Relaxed structures: Im-3m Na(111) on R-3m CdCl2(0001)

3 cells of Na(111) on 7 of CdCl2(0001), with [1-21] along [41-50]; the film is strained by −0.9% and −0.9% in the plane and +0.9% along its normal. The learned potential PET-MAD placed the film on the substrate, for up to three pairs of terminations. DFT then relaxed up to 6 Å on each side of the interface, with the rest of the substrate held and the rest of the film rigid, and the same atoms of each slab alone.

The interface (Cd28Cl56Na30), relaxed in r2SCAN+rVV10:
114
Lattice="-1.9201 9.977 0 -7.6803 -6.6513 0 0 0 46.08" pbc="T T F"
Cl -7.683 -2.219 6.544
Cl -3.843 -2.219 6.544
Cl -5.763 1.107 6.544
Cl -1.923 1.107 6.544
Cl -7.683 4.432 6.544
Cl -3.843 4.432 6.544
Cl -1.923 7.758 6.544
Cd -5.762 -3.326 7.987
Cd -7.682 -0.001 7.987
Cd -3.842 -0.001 7.987
Cd -0.002 -0.001 7.987
Cd -5.762 3.325 7.987
Cd -1.922 3.325 7.987
Cd -3.842 6.65 7.987
Cl -7.683 -4.435 9.423
Cl -5.763 -1.109 9.423
Cl -1.923 -1.109 9.423
Cl -7.683 2.217 9.423
Cl -3.843 2.217 9.423
Cl -5.763 5.542 9.423
Cl -1.923 5.542 9.423
Cl -5.76 -3.326 12.385
Cl -7.68 0 12.385
Cl -3.84 0 12.385
Cl 0 0 12.385
Cl -5.76 3.326 12.385
Cl -1.92 3.326 12.385
Cl -3.84 6.651 12.385
Cd -7.68 -4.434 13.824
Cd -5.76 -1.109 13.824
Cd -1.92 -1.109 13.824
Cd -7.68 2.217 13.824
Cd -3.84 2.217 13.824
Cd -5.76 5.543 13.824
Cd -1.92 5.543 13.824
Cl -7.68 -2.217 15.263
Cl -3.84 -2.217 15.263
Cl -5.76 1.109 15.263
Cl -1.92 1.109 15.263
Cl -7.68 4.434 15.263
Cl -3.84 4.434 15.263
Cl -1.92 7.76 15.263
Cl -7.68 -4.434 18.177
Cl -5.76 -1.109 18.177
Cl -1.92 -1.109 18.177
Cl -7.68 2.217 18.177
Cl -3.84 2.217 18.177
Cl -5.76 5.543 18.177
Cl -1.92 5.543 18.177
Cd -7.68 -2.217 19.616
Cd -3.84 -2.217 19.616
Cd -5.76 1.109 19.616
Cd -1.92 1.109 19.616
Cd -7.68 4.434 19.616
Cd -3.84 4.434 19.616
Cd -1.92 7.76 19.616
Cl -5.76 -3.326 21.055
Cl -7.68 0 21.055
Cl -3.84 0 21.055
Cl 0 0 21.055
Cl -5.76 3.326 21.055
Cl -1.92 3.326 21.055
Cl -3.84 6.651 21.055
Cl -7.755 -2.213 23.847
Cl -3.793 -2.161 23.901
Cl -5.677 1.109 23.938
Cl -7.694 4.355 23.918
Cl -1.935 7.795 23.908
Cl -1.9 1.108 24.014
Cl -3.864 4.436 23.98
Cd -5.769 -3.315 25.108
Cd -7.658 0.009 25.2
Cd -3.835 6.687 25.34
Cd -9.586 3.297 25.397
Cd -5.768 3.3 25.372
Cd -1.922 3.342 25.36
Cd -3.823 -0.013 25.459
Cl -7.633 -4.438 26.928
Cl -5.808 -1.197 26.91
Cl -7.653 2.145 26.909
Cl -5.83 5.568 26.899
Cl -1.891 5.565 26.933
Cl -1.858 -1.094 27.026
Cl -3.793 2.276 27.065
Na -3.974 4.704 28.742
Na -7.41 0.028 28.917
Na -1.691 1.121 28.897
Na -5.809 -3.536 29.047
Na -2.912 7.741 30.309
Na -4.704 1.976 30.606
Na -7.929 3.413 31.166
Na -1.539 4.17 31.267
Na -4.221 -1.363 31.354
Na -5.039 5.296 32.264
Na -7.245 0.091 32.509
Na -1.557 0.873 32.492
Na -6.462 -3.485 33.497
Na -2.738 7.595 33.798
Na -4.601 2.12 33.95
Na -3.944 -1.243 34.864
Na -7.784 3.191 34.864
Na -2.024 4.3 34.864
Na -7.144 -0.135 36.124
Na -1.384 0.973 36.124
Na -5.224 5.407 36.124
Na -6.505 -3.462 37.413
Na -4.585 2.081 37.413
Na -2.665 7.623 37.413
Na -3.948 -1.248 38.41
Na -7.788 3.186 38.41
Na -2.028 4.295 38.41
Na -7.149 -0.147 39.632
Na -1.389 0.962 39.632
Na -5.229 5.396 39.632

The strained slab of Im-3m Na(111) alone (Na30), relaxed in r2SCAN+rVV10:
30
Lattice="-1.9201 9.977 0 -7.6803 -6.6513 0 0 0 24" pbc="T T F"
Na -7.179 -0.11 6.682
Na -1.45 0.923 6.685
Na -5.186 5.452 6.67
Na -6.524 -3.472 7.897
Na -4.623 2.117 7.972
Na -2.684 7.611 8.016
Na -3.989 -1.228 8.89
Na -7.825 3.209 8.897
Na -2.031 4.288 8.908
Na -7.157 -0.119 10.214
Na -1.401 0.959 10.212
Na -5.246 5.416 10.217
Na -6.538 -3.455 11.476
Na -4.588 2.084 11.509
Na -2.675 7.62 11.528
Na -3.956 -1.24 12.562
Na -7.796 3.194 12.562
Na -2.036 4.303 12.562
Na -7.156 -0.132 13.821
Na -1.396 0.977 13.821
Na -5.236 5.411 13.821
Na -6.517 -3.459 15.111
Na -4.597 2.084 15.111
Na -2.677 7.627 15.111
Na -3.959 -1.245 16.107
Na -7.8 3.19 16.107
Na -2.039 4.298 16.107
Na -7.161 -0.144 17.33
Na -1.4 0.965 17.33
Na -5.24 5.399 17.33
